Relaxed point defects in Sc2OSe2 (C2/m)

Each is one defect in a periodic cell, named by the atoms that it adds and removes. Nearby atoms may have rearranged, and its site needn't be the most stable one. Unless it was free, the lattice is the bulk crystal's, which may come from another functional.

One O vacancy (O9Sc20Se20, charge +2), loosely relaxed in r2SCAN:
49
Lattice="5.9179 -8.1155 -0.014 8.1005 0 6.315 -9.6532 -2.7052 6.3571" pbc="T T T"
Sc 1.834 -2.711 0.751
Sc 5.096 -8.108 1.634
Se 5.298 -5.459 1.824
Se -0.581 -2.646 1.817
O 3.05 -2.678 2.325
O 3.224 -8.118 2.371
O -0.874 -5.363 4.018
O 5.069 -2.745 3.984
Sc 2.633 -8.113 4.287
Sc -2.886 -5.413 4.328
Sc 8.962 -5.398 4.325
Sc 3.064 -2.724 4.321
Se 2.727 -5.43 4.503
Se -3.182 -2.682 4.504
Se 8.694 -8.126 4.578
Se 12.259 -8.131 5.525
Sc 6.272 -2.77 5.547
Se 6.381 -5.488 5.603
Se -5.462 -5.413 5.649
Sc 0.33 -5.363 5.602
Sc -5.569 -2.734 5.607
Se 0.482 -2.633 5.611
Se 0.369 -8.109 5.661
Sc 6.56 -8.122 6.001
Se 3.962 -8.115 6.671
Se -2.029 -5.399 7.036
Se 9.828 -5.406 7.028
Se -7.933 -2.696 7.042
Se 3.922 -2.71 7.02
Sc -1.96 -8.095 7.109
Sc 10.033 -8.118 7.102
Sc 4.027 -5.415 7.051
Sc -1.893 -2.704 7.057
Se 1.625 -5.45 8.112
Se -4.302 -2.679 8.128
Sc 1.254 -8.13 8.343
Se 7.672 -8.123 8.321
Sc -4.609 -5.39 8.344
Sc 1.337 -2.8 8.348
Sc 7.239 -5.332 8.353
O 5.236 -5.431 8.632
O -0.669 -2.688 8.632
O -0.718 -8.123 8.674
O 1.305 -8.125 10.331
O 1.325 -2.726 10.333
Sc -0.666 -2.702 10.632
Se 4.926 -8.12 10.856
Se -0.97 -5.411 10.892
Sc 2.513 -8.069 11.896

One Se vacancy (O10Sc20Se19, charge +2), loosely relaxed in r2SCAN:
49
Lattice="5.9179 -8.1155 -0.014 8.1005 0 6.315 -9.6532 -2.7052 6.3571" pbc="T T T"
Sc 1.819 -2.67 0.758
Se 5.298 -5.415 1.76
Se -0.612 -2.713 1.768
Sc 5.101 -8.113 2.016
O 3.009 -2.679 2.348
O 3.095 -8.127 2.392
O 5.099 -8.161 4.019
O -0.85 -5.441 3.984
O 5.055 -2.789 3.972
Sc -2.849 -5.42 4.313
Sc 8.986 -5.095 4.3
Sc 3.08 -3.019 4.3
Sc 3.077 -8.212 4.379
Se 2.776 -5.533 4.527
Se -3.142 -2.734 4.553
Sc 6.265 -2.697 5.546
Se 0.457 -8.131 5.644
Se 12.212 -8.107 5.577
Se 6.447 -5.477 5.55
Sc 0.336 -5.437 5.577
Sc -5.574 -2.711 5.592
Se 0.538 -2.674 5.562
Sc 6.085 -8.134 5.712
Se -5.477 -5.399 5.653
Se 9.807 -5.422 6.938
Se 3.906 -2.678 6.929
Se -2.007 -5.412 7.027
Sc -1.94 -8.117 7.099
Se 3.888 -8.128 7.069
Sc 4.008 -5.397 7.088
Sc -1.931 -2.762 7.098
Se -7.959 -2.687 7.058
Sc 10.073 -8.096 7.184
Se 7.564 -8.12 7.979
Se 1.599 -5.409 8.114
Se -4.348 -2.709 8.192
Sc 1.259 -8.142 8.334
Sc -4.629 -5.404 8.328
Sc 7.247 -5.399 8.3
Sc 1.32 -2.72 8.313
O 5.244 -5.389 8.62
O -0.673 -2.686 8.631
O -0.739 -8.151 8.704
O 1.304 -8.042 10.327
O 1.331 -2.663 10.315
Sc -0.657 -2.61 10.632
Se 4.956 -8.091 10.839
Se -0.973 -5.288 10.858
Sc 2.537 -8.084 11.896

One Sc vacancy (O10Sc19Se20, charge -3), loosely relaxed in r2SCAN:
49
Lattice="5.9179 -8.1155 -0.014 8.1005 0 6.315 -9.6532 -2.7052 6.3571" pbc="T T T"
Sc 1.824 -2.717 0.742
Se 5.317 -5.393 1.744
Se -0.571 -2.739 1.785
Sc 5.048 -8.133 2.019
O 3.034 -8.117 2.263
O 3.025 -2.685 2.329
O 5.012 -8.116 3.903
O -0.863 -5.398 3.993
O 5.055 -2.701 3.986
Sc 3.173 -8.088 4.287
Sc 8.939 -5.537 4.349
Sc -2.835 -5.396 4.33
Sc 3.031 -2.605 4.354
Se 2.769 -5.389 4.53
Se -3.163 -2.708 4.52
Se 8.711 -8.13 4.606
Se 12.339 -8.129 5.563
Se -5.462 -5.415 5.646
Se 6.379 -5.409 5.634
Sc 0.362 -5.344 5.582
Sc 6.275 -2.776 5.572
Sc -5.568 -2.688 5.584
Se 0.396 -8.122 5.67
Se 0.457 -2.707 5.656
Sc 9.882 -8.142 7.047
Sc 4.065 -5.489 7.015
Se -2.025 -5.384 7.041
Se 9.837 -5.407 7.015
Se -7.915 -2.702 7.045
Se 3.907 -2.723 7.021
Sc -1.851 -2.613 7.039
Sc -1.904 -8.087 7.107
Se 3.793 -8.115 7.075
Se 1.622 -5.38 8.112
Se -4.31 -2.715 8.098
Sc 1.293 -8.088 8.328
Se 7.644 -8.126 8.297
Sc 7.214 -5.502 8.271
Sc 1.295 -2.634 8.284
Sc -4.632 -5.403 8.358
O -0.739 -8.112 8.703
O 5.218 -5.448 8.653
O -0.705 -2.668 8.672
O 1.31 -8.132 10.333
O 1.326 -2.738 10.32
Sc -0.667 -2.729 10.668
Se 4.949 -8.117 10.875
Se -0.95 -5.419 10.882
Sc 2.525 -8.148 11.899

One Sc vacancy (O10Sc19Se20, charge -2, atomic moments summing to 0.6 μB), loosely relaxed in r2SCAN:
49
Lattice="5.9179 -8.1155 -0.014 8.1005 0 6.315 -9.6532 -2.7052 6.3571" pbc="T T T"
Sc 1.825 -2.703 0.757
Se 5.313 -5.381 1.745
Se -0.58 -2.716 1.784
Sc 5.083 -8.108 2.045
O 3.058 -8.113 2.341
O 3.009 -2.667 2.362
O 5.087 -8.116 3.926
O -0.842 -5.457 3.956
O 5.025 -2.686 4.004
Sc -2.819 -5.41 4.321
Sc 3.259 -8.116 4.361
Sc 8.927 -5.423 4.355
Sc 3.016 -2.709 4.383
Se 2.785 -5.42 4.539
Se -3.146 -2.713 4.541
Se 8.577 -8.122 4.731
Se 0.412 -8.125 5.646
Se 12.313 -8.114 5.583
Se -5.471 -5.411 5.649
Sc 0.36 -5.379 5.568
Se 6.374 -5.376 5.601
Se 0.443 -2.755 5.626
Sc 6.268 -2.76 5.576
Sc -5.566 -2.687 5.572
Sc 4.064 -5.494 7.025
Se -2.018 -5.392 7.035
Se 9.85 -5.393 7.034
Se -7.924 -2.7 7.03
Se 3.919 -2.728 7.049
Sc -1.868 -2.635 7.049
Sc -1.903 -8.086 7.101
Se 3.795 -8.122 7.116
Sc 10.002 -8.138 7.085
Se 7.537 -8.127 7.932
Se 1.613 -5.407 8.109
Se -4.346 -2.715 8.134
Sc 7.217 -5.431 8.243
Sc 1.285 -8.111 8.332
Sc 1.295 -2.716 8.256
Sc -4.648 -5.395 8.371
O 5.229 -5.423 8.644
O -0.75 -8.129 8.712
O -0.699 -2.701 8.66
O 1.288 -8.129 10.343
O 1.339 -2.693 10.29
Sc -0.653 -2.701 10.65
Se 4.952 -8.113 10.847
Se -0.952 -5.399 10.889
Sc 2.529 -8.121 11.895

One interstitial O atom (O11Sc20Se20, charge -2), loosely relaxed in r2SCAN:
51
Lattice="5.9179 -8.1155 -0.014 8.1005 0 6.315 -9.6532 -2.7052 6.3571" pbc="T T T"
Sc 1.801 -2.637 0.695
Se -0.606 -2.698 1.77
Se 5.387 -5.412 1.851
Sc 5.028 -8.121 1.952
O 3.021 -8.097 2.329
O 2.978 -2.736 2.305
O 5.08 -8.122 3.947
O -0.828 -5.386 4.034
O 5.042 -2.696 3.952
Sc 3.075 -8.09 4.324
Sc 9.022 -5.331 4.321
Sc 3.025 -2.683 4.305
Sc -2.824 -5.332 4.384
Se 8.71 -8.088 4.533
Se 2.772 -5.39 4.544
Se -3.176 -2.666 4.614
Sc 6.293 -8.153 5.528
Sc -5.71 -2.658 5.455
Se 0.523 -2.702 5.548
Sc 6.269 -2.704 5.519
Se -5.499 -5.417 5.595
Sc 0.367 -5.384 5.643
Se 6.415 -5.406 5.626
Se 0.545 -8.096 5.731
Se 12.215 -8.11 5.658
Se 3.984 -8.03 6.889
Se -8.099 -2.674 6.892
Se 3.934 -2.675 7.001
Sc 9.908 -8.075 7.068
Se -2.039 -5.382 7.082
Sc 4.05 -5.381 7.078
Se 9.82 -5.375 7.066
Sc -1.778 -8.099 7.211
Sc -2.147 -2.567 7.403
Se -4.789 -2.887 7.925
Se 7.51 -8.109 8.086
Se 1.675 -5.472 8.151
Sc -4.666 -5.455 8.305
Sc 7.24 -5.419 8.344
Sc 1.393 -2.805 8.285
O -0.534 -2.976 8.437
Sc 1.672 -8.504 8.58
O -0.538 -8.224 8.731
O 5.25 -5.373 8.681
O 3.348 -9.777 9.144
O 1.202 -2.547 10.23
Sc -0.999 -2.418 10.302
O 1.372 -8.098 10.491
Se -0.991 -5.364 10.831
Se 5.06 -7.961 11.025
Sc 2.602 -8.091 12.025

One interstitial Se atom (O10Sc20Se21, charge -2), relaxed in r2SCAN:
51
Lattice="5.9179 -8.1155 -0.014 8.1005 0 6.315 -9.6532 -2.7052 6.3571" pbc="T T T"
Sc 1.802 -2.706 0.686
Se 5.232 -5.446 1.718
Se -0.597 -2.731 1.774
Sc 5.001 -8.159 1.937
O 2.996 -8.113 2.344
O 2.98 -2.735 2.288
O 5.107 -8.123 3.913
O 5.033 -2.722 3.94
O -0.8 -5.375 4.022
Sc 3.095 -8.077 4.321
Sc 3.034 -2.691 4.286
Sc -2.798 -5.353 4.397
Sc 8.855 -5.336 4.402
Se 8.734 -8.101 4.509
Se 2.771 -5.384 4.528
Se -3.077 -2.668 4.582
Se -2.761 -7.941 4.766
Sc 6.301 -8.155 5.495
Sc -5.54 -2.703 5.494
Sc 6.232 -2.696 5.536
Se -5.455 -5.445 5.557
Sc 0.376 -5.416 5.627
Se 6.356 -5.402 5.615
Se 0.486 -2.715 5.578
Se 12.185 -8.189 5.737
Se 0.549 -8.104 5.747
Se 4.022 -8.028 6.809
Se -8.016 -2.719 6.942
Se 3.922 -2.71 7.008
Sc 9.892 -8.078 7.086
Se -2.023 -5.368 7.115
Sc 4.053 -5.414 7.083
Se 9.787 -5.402 7.062
Sc -1.95 -8.114 7.208
Sc -2.014 -2.643 7.266
Se -4.673 -2.862 7.949
Se 7.465 -8.132 8.091
Se 1.65 -5.476 8.137
Sc 1.42 -2.781 8.245
Sc -4.673 -5.458 8.272
Sc 7.243 -5.429 8.339
Sc 1.253 -8.191 8.477
O -0.5 -2.96 8.513
O 5.244 -5.401 8.686
O -0.763 -8.17 8.775
Se 3.324 -9.387 9.457
O 1.381 -2.639 10.232
O 1.121 -7.879 10.486
Sc -0.639 -2.618 10.52
Se -1.015 -5.346 10.847
Sc 2.655 -8.165 11.708

One interstitial Se atom (O10Sc20Se21, charge -1, atomic moments summing to 0.7 μB), relaxed in r2SCAN:
51
Lattice="5.9179 -8.1155 -0.014 8.1005 0 6.315 -9.6532 -2.7052 6.3571" pbc="T T T"
Sc 1.816 -2.715 0.707
Se 5.267 -5.446 1.715
Se -0.586 -2.727 1.791
Sc 5.011 -8.158 1.962
O 3.005 -8.114 2.345
O 3.006 -2.729 2.298
O 5.093 -8.115 3.938
O -0.825 -5.378 4.009
O 5.045 -2.722 3.96
Sc 3.085 -8.071 4.321
Sc 3.044 -2.689 4.298
Sc 8.838 -5.362 4.365
Sc -2.822 -5.331 4.36
Se 8.731 -8.102 4.507
Se 2.767 -5.384 4.515
Se -3.094 -2.664 4.591
Sc 6.298 -8.142 5.512
Sc -5.544 -2.701 5.543
Se -5.455 -5.426 5.596
Sc 0.366 -5.398 5.6
Se 6.354 -5.405 5.611
Se 0.482 -2.706 5.594
Sc 6.241 -2.703 5.559
Se 12.205 -8.192 5.747
Se 0.5 -8.098 5.707
Se 3.991 -8.031 6.844
Se 9.797 -5.408 7.036
Se -7.974 -2.717 6.966
Se 3.928 -2.706 7.014
Sc -1.932 -8.114 7.133
Sc 9.895 -8.088 7.091
Se -2.023 -5.384 7.065
Sc 4.043 -5.405 7.063
Sc -1.94 -2.647 7.22
Se -4.563 -2.818 8.04
Se 7.468 -8.126 8.099
Se 1.641 -5.449 8.124
Sc -4.649 -5.479 8.306
Sc 7.238 -5.424 8.325
Sc 1.442 -2.756 8.266
Sc 1.236 -8.096 8.436
O -0.486 -2.954 8.539
O -0.774 -8.152 8.721
O 5.236 -5.392 8.663
Se 3.293 -9.442 9.485
O 1.399 -2.662 10.267
O 1.111 -7.873 10.448
Sc -0.611 -2.725 10.552
Se -1.01 -5.374 10.857
Se 5.208 -7.989 10.953
Sc 2.572 -8.165 11.762

One interstitial Sc atom (O10Sc21Se20, charge +3), loosely relaxed in r2SCAN:
51
Lattice="5.9179 -8.1155 -0.014 8.1005 0 6.315 -9.6532 -2.7052 6.3571" pbc="T T T"
Sc 1.85 -2.656 0.774
Se -0.591 -2.681 1.79
Sc 5.09 -8.077 1.899
Se 5.325 -5.382 1.857
O 3.07 -8.094 2.187
O 3.053 -2.673 2.34
O 5.025 -8.113 3.904
O -0.862 -5.339 4.012
O 5.065 -2.698 4.018
Sc 3.006 -8.081 4.139
Sc 3.073 -2.711 4.328
Sc 8.979 -5.375 4.426
Sc -2.828 -5.31 4.422
Se 8.729 -8.101 4.453
Se -3.133 -2.68 4.527
Se 2.794 -5.402 4.557
Sc 6.307 -8.106 5.366
Se 12.35 -8.089 5.527
Sc 0.371 -5.399 5.598
Sc -5.537 -2.669 5.625
Sc 6.315 -2.711 5.551
Se 0.434 -8.093 5.678
Se -5.427 -5.377 5.677
Se 6.387 -5.409 5.671
Se 0.482 -2.679 5.692
Se 3.754 -8.098 6.786
Sc 10.068 -8.122 6.877
Sc 4.009 -5.368 7.049
Se -1.968 -5.35 7.097
Se 9.816 -5.392 7.096
Se -7.902 -2.671 7.071
Sc -1.896 -2.709 7.082
Se 3.939 -2.707 7.077
Sc -1.885 -8.081 7.265
Se 7.707 -8.09 8.09
Se 1.631 -5.387 8.16
Se -4.271 -2.663 8.155
Sc 7.313 -5.326 8.327
Sc 1.408 -2.721 8.343
Sc 1.255 -8.103 8.419
Sc -4.6 -5.376 8.374
Sc 5.312 -8.086 8.749
O 5.231 -5.92 8.706
O -0.667 -2.152 8.712
O -0.693 -8.071 8.794
O 1.344 -2.724 10.339
O 1.332 -8.084 10.415
Sc -0.62 -2.748 10.756
Se -0.931 -5.371 10.855
Se 4.949 -8.071 11.201
Sc 2.438 -8.046 12.049

O in place of one Sc atom (O11Sc19Se20, charge -1), loosely relaxed in r2SCAN:
50
Lattice="5.9179 -8.1155 -0.014 8.1005 0 6.315 -9.6532 -2.7052 6.3571" pbc="T T T"
Sc 1.814 -2.682 0.747
Se 5.298 -5.368 1.737
Se -0.592 -2.673 1.785
Sc 5.103 -8.076 2.04
O 3.059 -8.102 2.359
O 2.98 -2.674 2.357
O 5.122 -8.121 3.913
O -0.845 -5.494 3.924
O 4.987 -2.68 4.005
Sc -2.827 -5.42 4.311
Sc 8.904 -5.316 4.329
Sc 3.305 -8.148 4.393
Sc 2.984 -2.8 4.372
Se 2.785 -5.457 4.531
Se -3.149 -2.724 4.543
Se 8.483 -8.109 4.754
Sc 0.345 -5.43 5.55
Se 0.409 -8.142 5.627
Se 12.286 -8.089 5.568
Se -5.49 -5.405 5.638
Se 6.369 -5.316 5.591
Se 0.436 -2.822 5.615
Sc -5.574 -2.693 5.556
Sc 6.233 -2.719 5.571
O 7.106 -8.126 5.993
Sc 4.062 -5.501 7.016
Se -2.034 -5.405 7.014
Se 9.812 -5.39 7.02
Se -7.946 -2.689 7.007
Sc -1.881 -2.658 7.036
Sc -1.917 -8.087 7.087
Se 3.807 -8.136 7.12
Sc 10.078 -8.126 7.105
Se 3.882 -2.708 7.052
Se 7.449 -8.12 7.826
Se 1.609 -5.459 8.108
Se -4.365 -2.723 8.14
Sc 7.189 -5.308 8.229
Sc 1.272 -2.845 8.237
Sc 1.278 -8.152 8.329
Sc -4.672 -5.391 8.37
O 5.211 -5.376 8.634
O -0.71 -2.741 8.644
O -0.759 -8.139 8.695
O 1.26 -8.12 10.342
O 1.342 -2.662 10.256
Sc -0.649 -2.664 10.628
Se 4.942 -8.108 10.821
Se -0.98 -5.36 10.868
Sc 2.511 -8.095 11.886

O in place of one Sc atom (O11Sc19Se20, charge -3), loosely relaxed in r2SCAN:
50
Lattice="5.9179 -8.1155 -0.014 8.1005 0 6.315 -9.6532 -2.7052 6.3571" pbc="T T T"
Sc 1.747 -2.707 0.726
Se 5.283 -5.393 1.8
Se -0.651 -2.728 1.805
Sc 5.006 -8.126 2.076
O 2.994 -8.084 2.304
O 2.97 -2.69 2.312
Se 8.435 -8.345 3.886
O 4.945 -8.161 3.959
O -0.906 -5.415 4.012
O 5.02 -2.765 3.978
Sc 3.109 -8.14 4.325
Sc -2.883 -5.419 4.335
Sc 2.993 -2.8 4.326
Sc 8.908 -5.573 4.427
Se 2.712 -5.458 4.536
Se -3.212 -2.732 4.502
O 8.974 -7.372 5.36
Se 12.259 -8.142 5.582
Se -5.502 -5.425 5.646
Sc 0.304 -5.365 5.613
Sc 6.234 -2.775 5.575
Sc -5.615 -2.692 5.585
Se 0.365 -8.123 5.704
Se 6.341 -5.425 5.656
Se 0.42 -2.738 5.654
Sc 4.012 -5.516 7.038
Se -2.069 -5.388 7.049
Se -7.975 -2.693 7.016
Se 3.849 -2.696 6.977
Sc -1.878 -2.613 7.021
Sc -1.933 -8.09 7.142
Se 3.735 -8.119 7.109
Sc 9.834 -8.11 7.087
Se 9.839 -5.326 7.156
Se 1.574 -5.391 8.147
Se -4.326 -2.719 8.086
Se 7.571 -8.126 8.324
Sc 7.176 -5.488 8.289
Sc 1.255 -2.637 8.297
Sc 1.246 -8.09 8.381
Sc -4.675 -5.389 8.351
O -0.777 -8.106 8.733
O 5.169 -5.437 8.66
O -0.748 -2.673 8.664
O 1.268 -2.743 10.33
O 1.277 -8.155 10.381
Sc -0.732 -2.736 10.656
Se 4.898 -8.119 10.885
Se -1.001 -5.437 10.866
Sc 2.487 -8.159 11.95

O in place of one Sc atom (O11Sc19Se20, charge -5), relaxed in r2SCAN:
50
Lattice="5.9179 -8.1155 -0.014 8.1005 0 6.315 -9.6532 -2.7052 6.3571" pbc="T T T"
Sc 1.777 -2.669 0.794
O 3.668 -7.417 0.942
Se -0.662 -2.697 1.751
Se 5.48 -5.215 1.934
O 3.002 -2.647 2.387
O 2.242 -8.177 2.964
Sc 3.916 -7.224 2.962
O 5.309 -8.123 3.936
O -0.85 -5.466 4.044
O 5.051 -2.763 4.015
Sc -2.868 -5.451 4.435
Sc 3.094 -2.672 4.397
Sc 9.074 -5.481 4.459
Se 2.792 -5.325 4.609
Se -3.056 -2.841 4.603
Se 8.781 -8.13 4.694
Sc 6.237 -8.145 5.53
Sc -5.472 -2.754 5.525
Sc 0.349 -5.515 5.613
Se 0.479 -2.759 5.597
Sc 6.377 -2.642 5.551
Se -5.45 -5.489 5.719
Se 6.36 -5.419 5.672
Se 0.456 -8.133 5.796
Se -7.855 -2.717 6.954
Se 3.861 -8.139 7.111
Sc 4.026 -5.492 7.118
Se -1.951 -5.421 7.111
Sc -1.907 -2.688 7.061
Se 3.955 -2.72 7.063
Sc -1.811 -8.192 7.181
Se 9.69 -5.336 7.168
Sc 9.904 -8.15 7.463
Se 7.298 -8.11 8.13
Se -4.375 -2.698 8.054
Se 1.612 -5.433 8.16
Sc 7.18 -5.354 8.344
Sc 1.355 -2.662 8.252
Sc -4.663 -5.359 8.361
Sc 1.363 -8.154 8.478
O -0.613 -2.734 8.6
O 5.175 -5.424 8.73
O -0.64 -8.163 8.81
O 1.495 -2.737 10.221
O 1.381 -8.252 10.511
Sc -0.547 -2.711 10.63
Se -0.835 -5.522 10.904
Se 4.925 -8.162 11.041
Se -3.045 -2.926 11.058
Sc 2.529 -8.717 12.251

O in place of one Sc atom (O11Sc19Se20, charge -2, atomic moments summing to 0.7 μB), loosely relaxed in r2SCAN:
50
Lattice="5.9179 -8.1155 -0.014 8.1005 0 6.315 -9.6532 -2.7052 6.3571" pbc="T T T"
Sc 1.746 -2.702 0.738
Se 5.265 -5.396 1.797
Se -0.651 -2.735 1.8
Sc 4.999 -8.135 2.017
O 2.995 -8.116 2.306
O 2.961 -2.683 2.34
Se 8.554 -8.405 3.844
O 5.014 -8.168 3.908
O -0.912 -5.412 4.021
O 5.021 -2.801 3.982
Sc 3.182 -8.176 4.329
Sc -2.889 -5.418 4.342
Sc 8.907 -5.444 4.448
Sc 3.027 -2.935 4.35
Se 2.711 -5.517 4.537
Se -3.236 -2.736 4.567
O 8.993 -7.393 5.228
Se 12.234 -8.135 5.555
Sc 0.294 -5.371 5.616
Sc 6.237 -2.778 5.584
Sc -5.655 -2.678 5.6
Se 0.438 -2.723 5.636
Se 0.346 -8.117 5.726
Se -5.508 -5.405 5.665
Se 6.351 -5.433 5.652
Sc 4.018 -5.52 7.05
Se -8.009 -2.686 6.999
Se 3.856 -2.701 6.976
Sc -1.887 -2.608 7.042
Se 3.723 -8.125 7.117
Sc 9.858 -8.095 7.088
Se -2.084 -5.372 7.066
Se 9.834 -5.339 7.145
Sc -1.947 -8.081 7.154
Se 1.574 -5.383 8.144
Se -4.416 -2.719 8.162
Se 7.57 -8.113 8.263
Sc 7.173 -5.48 8.298
Sc -4.676 -5.413 8.348
Sc 1.263 -2.625 8.292
Sc 1.227 -8.061 8.388
O 5.167 -5.428 8.666
O -0.745 -2.667 8.657
O -0.803 -8.116 8.77
O 1.266 -2.719 10.327
O 1.265 -8.111 10.39
Sc -0.737 -2.711 10.648
Se 4.909 -8.109 10.885
Se -0.994 -5.416 10.871
Sc 2.498 -8.141 11.945

O in place of one Sc atom (O11Sc19Se20, charge -4, atomic moments summing to 0.7 μB), loosely relaxed in r2SCAN:
50
Lattice="5.9179 -8.1155 -0.014 8.1005 0 6.315 -9.6532 -2.7052 6.3571" pbc="T T T"
Sc 1.768 -2.673 0.814
Se -0.669 -2.694 1.756
Se 5.481 -5.231 1.923
O 3.004 -2.657 2.393
O 2.26 -8.159 2.864
Sc 3.94 -7.239 2.884
O 5.287 -8.123 3.922
O -0.848 -5.48 4.048
O 5.048 -2.772 4.018
Sc -2.862 -5.449 4.447
Sc 3.078 -2.699 4.403
Sc 9.049 -5.472 4.463
Se 2.8 -5.358 4.615
Se -3.077 -2.826 4.649
Se 8.746 -8.131 4.663
Sc 6.216 -8.155 5.513
Sc -5.508 -2.756 5.547
Sc 0.361 -5.527 5.608
Se 0.49 -2.768 5.611
Sc 6.329 -2.715 5.574
Se -5.461 -5.471 5.736
Se 6.368 -5.428 5.663
Se 0.457 -8.167 5.814
Se -7.875 -2.71 6.971
Se 3.866 -8.136 7.118
O 11.832 -7.448 7.123
Sc 4.036 -5.505 7.124
Se -1.94 -5.424 7.116
Sc -1.861 -2.686 7.063
Se 3.939 -2.723 7.058
Sc -1.802 -8.174 7.189
Se 9.715 -5.344 7.17
Sc 9.916 -8.149 7.37
Se 7.323 -8.123 8.091
Se 1.632 -5.419 8.161
Sc 7.183 -5.372 8.349
Se -4.249 -2.714 8.253
Sc 1.375 -2.649 8.259
Sc -4.667 -5.397 8.363
Sc 1.365 -8.097 8.485
O -0.598 -2.734 8.627
O 5.184 -5.422 8.741
O -0.641 -8.136 8.817
O 1.491 -2.731 10.246
O 1.363 -8.209 10.513
Sc -0.538 -2.71 10.633
Se -0.877 -5.491 10.941
Se -3.162 -2.892 11.008
Se 4.93 -8.175 11.054
Sc 2.504 -8.608 12.238

Se in place of one Sc atom (O10Sc19Se21, charge +1), relaxed in r2SCAN:
50
Lattice="5.9179 -8.1155 -0.014 8.1005 0 6.315 -9.6532 -2.7052 6.3571" pbc="T T T"
Sc 1.833 -2.709 0.744
Se 5.333 -5.407 1.761
Se -0.597 -2.697 1.766
Sc 5.095 -8.097 2.013
O 3.098 -8.104 2.346
O 3.041 -2.709 2.326
O 5.127 -8.133 3.998
O -0.845 -5.403 3.988
O 5.057 -2.749 3.989
Sc -2.852 -5.401 4.335
Sc 8.972 -5.322 4.301
Sc 3.065 -2.805 4.323
Sc 3.143 -8.135 4.374
Se 8.582 -8.122 4.498
Se 2.769 -5.435 4.549
Se -3.14 -2.702 4.569
Se 0.463 -8.134 5.6
Se 12.26 -8.108 5.584
Sc 0.346 -5.489 5.573
Se 6.396 -5.501 5.58
Se -5.464 -5.406 5.637
Sc -5.567 -2.717 5.582
Sc 6.261 -2.651 5.565
Se 0.474 -2.624 5.599
Se 6.443 -8.126 5.655
Se 3.887 -8.112 7.048
Se -2.01 -5.395 7.021
Se 9.817 -5.419 7.004
Se -7.935 -2.707 7.033
Se 3.908 -2.699 7.02
Sc -1.919 -8.11 7.083
Sc 9.999 -8.109 7.118
Sc 4.004 -5.429 7.084
Sc -1.939 -2.693 7.106
Se 7.504 -8.121 8.065
Se 1.575 -5.413 8.1
Se -4.362 -2.718 8.16
Sc 1.291 -8.134 8.326
Sc -4.616 -5.427 8.337
Sc 7.222 -5.352 8.304
Sc 1.297 -2.76 8.32
O 5.231 -5.382 8.646
O -0.703 -8.114 8.662
O -0.692 -2.717 8.656
O 1.311 -8.109 10.327
O 1.327 -2.685 10.315
Sc -0.672 -2.67 10.657
Se 4.954 -8.105 10.862
Se -0.984 -5.39 10.872
Sc 2.535 -8.093 11.898

Se in place of one Sc atom (O10Sc19Se21, charge -1), relaxed in r2SCAN:
50
Lattice="5.9179 -8.1155 -0.014 8.1005 0 6.315 -9.6532 -2.7052 6.3571" pbc="T T T"
Sc 1.771 -2.693 0.724
Se 5.286 -5.37 1.733
Se -0.625 -2.732 1.748
Sc 5.175 -8.116 2.055
O 3.165 -8.122 2.345
O 2.949 -2.672 2.326
O -0.873 -5.436 3.886
O 5.175 -8.13 3.951
O 4.954 -2.605 3.97
Sc -2.828 -5.4 4.232
Sc 8.882 -5.293 4.299
Sc 2.961 -2.786 4.331
Sc 3.333 -8.146 4.374
Se 2.778 -5.465 4.458
Se -3.163 -2.724 4.491
Se 8.533 -8.088 4.796
Se 6.299 -5.188 5.439
Sc 0.33 -5.456 5.497
Se 0.409 -2.883 5.536
Sc -5.577 -2.728 5.544
Sc 6.235 -2.642 5.523
Se 0.4 -8.164 5.621
Se 12.301 -8.057 5.565
Se -5.503 -5.411 5.632
Se 6.89 -8.034 6.561
Sc 4.018 -5.455 6.953
Se -2.056 -5.411 6.973
Se 9.786 -5.412 6.984
Se -7.93 -2.694 7.001
Sc -1.889 -2.696 7.002
Se 3.863 -2.697 7.004
Sc -1.949 -8.086 7.057
Se 3.783 -8.132 7.103
Sc 10.122 -8.118 7.13
Sc 7.193 -5.482 8.143
Se 1.598 -5.439 8.066
Se -4.355 -2.718 8.109
Sc 1.294 -2.779 8.229
Sc 1.257 -8.134 8.33
Sc -4.695 -5.386 8.345
O 5.216 -5.488 8.543
O -0.691 -2.663 8.597
Se 7.92 -8.186 8.71
O -0.773 -8.139 8.666
O 1.248 -8.097 10.325
O 1.314 -2.773 10.274
Sc -0.665 -2.686 10.598
Se 4.929 -8.109 10.807
Se -0.979 -5.344 10.819
Sc 2.509 -8.088 11.871

Se in place of one Sc atom (O10Sc19Se21, charge -3), relaxed in r2SCAN:
50
Lattice="5.9179 -8.1155 -0.014 8.1005 0 6.315 -9.6532 -2.7052 6.3571" pbc="T T T"
Sc 1.771 -2.723 0.694
Se 5.279 -5.389 1.743
Se -0.612 -2.783 1.749
Sc 5.102 -8.161 1.985
O 3.117 -8.123 2.164
O 2.99 -2.711 2.26
O 5.017 -8.137 3.876
O 5.021 -2.683 3.929
O -0.909 -5.378 3.962
Sc 3.163 -8.098 4.186
Se 8.814 -8.12 4.329
Sc 8.905 -5.522 4.3
Sc -2.864 -5.38 4.265
Sc 3.001 -2.621 4.276
Se 2.732 -5.409 4.456
Se -3.207 -2.706 4.452
Se 12.302 -8.108 5.522
Sc 0.327 -5.365 5.546
Se 6.322 -5.308 5.524
Se 0.414 -2.786 5.543
Sc 6.251 -2.715 5.514
Se -5.492 -5.429 5.606
Sc -5.6 -2.727 5.558
Se 0.397 -8.143 5.76
Se 3.695 -8.1 6.999
Se 7.182 -8.101 7.004
Sc 9.839 -8.144 7.032
Sc 4.016 -5.484 6.952
Se -2.061 -5.376 6.998
Se 9.784 -5.431 6.973
Se -7.937 -2.706 7.002
Se 3.866 -2.711 6.963
Sc -1.872 -2.6 6.972
Sc -1.946 -8.08 7.088
Se 1.592 -5.348 8.084
Se -4.312 -2.715 8.057
Sc 7.187 -5.595 8.213
Sc 1.289 -2.554 8.248
Sc 1.287 -8.064 8.343
Sc -4.659 -5.395 8.305
O 5.196 -5.509 8.581
O -0.708 -2.588 8.606
O -0.76 -8.069 8.667
Se 8.071 -8.145 9.203
O 1.288 -8.104 10.332
O 1.28 -2.795 10.305
Sc -0.703 -2.738 10.609
Se 4.927 -8.108 10.841
Se -0.972 -5.412 10.817
Sc 2.514 -8.155 11.889
